Relaxed point defects in WN (P63mc)

Each is one defect in a periodic cell, named by the atoms that it adds and removes. Nearby atoms may have rearranged, and its site needn't be the most stable one. Unless it was free, the lattice is the bulk crystal's, which may come from another functional.

Cu in place of one W atom (CuN48W47), relaxed in r2SCAN:
96
Lattice="0 9.8894 0 8.5645 -4.9447 0 0 0 -11.4827" pbc="T T T"
W 4.239 -2.445 -11.474
W 7.128 -2.339 -11.479
W 2.795 -0.119 -11.476
W 8.447 -0.055 -11.479
W 7.093 2.501 -11.474
W 4.358 2.589 -11.476
W 2.982 4.932 -11.479
W 5.64 4.852 -11.473
W 1.475 7.529 -11.473
W 0.078 9.79 -11.48
N 7.125 -4.103 -10.201
N 4.279 0.829 -10.2
N 1.409 5.775 -10.201
N 5.718 -1.628 -10.015
N 1.423 0.774 -10.028
N 7.127 0.811 -10.014
N 2.899 3.33 -10.028
N 4.288 5.765 -10.004
N 0.009 8.243 -10.004
N 8.534 -1.628 -9.923
N 5.729 3.306 -9.896
N 2.859 8.224 -9.897
W 1.53 2.416 -8.669
W 8.464 -4.857 -8.612
W 7.1 -2.554 -8.601
W 4.408 -2.524 -8.593
W 2.912 0.108 -8.609
W 5.601 0.065 -8.601
W 4.219 2.373 -8.609
W 7.248 2.394 -8.593
W 0.055 5.022 -8.601
W 2.731 4.992 -8.612
W 5.779 5.05 -8.602
W 1.373 7.309 -8.602
N 1.434 -0.823 -7.323
N 7.148 -0.827 -7.302
N 4.287 4.119 -7.323
N 4.276 -0.825 -7.166
N 0.005 1.656 -7.164
N 5.71 1.659 -7.167
N 1.427 4.116 -7.164
N 7.154 4.115 -7.169
N 2.87 6.586 -7.17
N 5.73 -3.299 -7.017
N 2.859 1.648 -7.044
N 0.015 6.58 -7.017
W 4.184 -2.415 -5.732
W 7.205 -2.364 -5.723
W 0.114 -0.055 -5.735
W 2.793 -0.091 -5.733
W 5.816 -0.057 -5.737
W 8.508 -0.109 -5.724
W 1.337 2.527 -5.724
W 7.04 2.532 -5.732
W 4.332 2.576 -5.733
W 5.647 4.837 -5.737
W 2.962 4.879 -5.736
W 1.491 7.529 -5.737
N 7.136 -4.12 -4.449
N 4.275 0.832 -4.448
N 1.429 5.775 -4.449
N 5.711 -1.652 -4.307
N 1.428 0.823 -4.276
N 7.144 0.828 -4.306
N 2.857 3.302 -4.276
N 4.283 5.771 -4.309
N 0 8.244 -4.309
N 2.857 -1.639 -4.162
N 5.705 3.294 -4.162
N 0.002 3.298 -4.131
W 8.465 -4.883 -2.857
W 7.084 -2.581 -2.854
W 4.386 -2.532 -2.867
W 2.92 0.108 -2.855
W 5.606 0.063 -2.874
W 4.223 2.367 -2.855
W 7.243 2.416 -2.867
W 0.071 5.048 -2.853
W 2.755 5.006 -2.857
W 5.779 5.043 -2.869
W 1.379 7.313 -2.869
W 1.539 2.41 -2.791
N 1.426 -0.818 -1.571
N 7.129 -0.816 -1.586
N 4.279 4.123 -1.571
N 8.519 -3.315 -1.408
N 4.29 -0.824 -1.426
N 5.715 1.646 -1.426
N 7.116 4.119 -1.424
N 1.424 4.173 -1.408
N 2.847 6.616 -1.424
N 2.907 1.621 -1.291
N 0.027 6.598 -1.313
N 5.721 6.571 -1.313
W 5.804 -0.051 0
Cu 1.332 2.529 -0.022

Cu in place of one N atom (CuN47W48), relaxed in r2SCAN:
96
Lattice="0 9.8894 0 8.5645 -4.9447 0 0 0 -11.4827" pbc="T T T"
W 4.213 -2.37 -11.48
W 7.232 -2.394 -11.479
W 1.363 2.575 -11.477
W 4.363 2.556 -11.476
W 7.074 2.573 -11.48
W 1.526 7.497 -11.476
N 1.42 0.817 -10.183
N 7.139 0.808 -10.161
N 4.308 5.765 -10.189
N 4.227 0.868 -10.113
N 7.15 5.731 -10.094
N 1.482 5.807 -10.103
N 5.696 -1.643 -10.031
N 2.834 3.314 -10.036
N 8.563 3.274 -10.047
N 2.879 -1.62 -9.911
N 0.019 3.301 -9.916
N 5.714 3.29 -9.916
W 7.031 -2.608 -8.677
W 5.648 0.165 -8.68
W 0.075 5.129 -8.676
W 0.068 0.043 -8.609
W 2.832 0.11 -8.607
W 1.466 2.363 -8.601
W 4.181 2.446 -8.606
W 7.178 2.355 -8.603
W 2.92 5.023 -8.609
W 5.682 5.008 -8.606
W 4.335 7.304 -8.604
W 1.389 7.406 -8.613
N 4.26 -0.833 -7.293
N 1.458 4.117 -7.287
N 7.141 4.106 -7.298
N 1.437 -0.814 -7.162
Cu 7.145 -0.819 -7.169
N 0.01 1.615 -7.169
N 5.686 1.674 -7.169
N 4.295 4.124 -7.175
N 2.866 6.599 -7.168
N 0.013 6.622 -7.051
N 2.845 1.658 -7.039
N 5.691 6.578 -7.043
W 7.249 -2.607 -5.657
W 4.212 -2.37 -5.733
W 2.895 -0.056 -5.731
W 5.54 -0.024 -5.66
W 4.353 2.51 -5.728
W 1.347 2.566 -5.734
W 7.063 2.56 -5.736
W 0.195 4.916 -5.661
W 2.825 4.916 -5.724
W 5.793 4.869 -5.73
W 8.49 4.87 -5.731
W 1.528 7.435 -5.728
N 1.424 0.831 -4.421
N 7.15 0.838 -4.421
N 4.319 5.776 -4.426
N 5.708 -1.663 -4.306
N 2.835 3.307 -4.29
N 0.005 8.215 -4.3
N 8.552 -1.639 -4.176
N 4.256 0.854 -4.243
N 5.7 3.293 -4.154
N 7.147 5.699 -4.224
N 1.487 5.797 -4.235
N 2.865 -1.624 -4.148
W 0.112 0.029 -2.861
W 5.824 0.044 -2.858
W 2.79 0.11 -2.855
W 8.511 0.109 -2.851
W 1.484 2.367 -2.857
W 7.194 2.365 -2.86
W 2.973 4.991 -2.861
W 5.66 5.046 -2.854
W 4.336 7.306 -2.857
W 7.028 -2.513 -2.842
W 4.176 2.441 -2.85
W 1.329 7.38 -2.846
N 4.278 -0.831 -1.575
N 1.43 4.116 -1.572
N 7.135 4.108 -1.568
N 8.554 -3.304 -1.426
N 1.44 -0.82 -1.427
N 7.149 -0.817 -1.427
N 5.698 1.644 -1.427
N 4.292 4.13 -1.428
N 2.852 6.591 -1.427
N 2.843 1.653 -1.286
N 8.562 1.653 -1.282
N 5.702 6.593 -1.28
W 2.918 -0.094 -0.001
W 5.62 -0.074 -0.013
W 0.067 4.844 -0.004
W 5.772 4.833 0
W 2.773 4.877 -0.009
W 8.483 4.867 -0.004
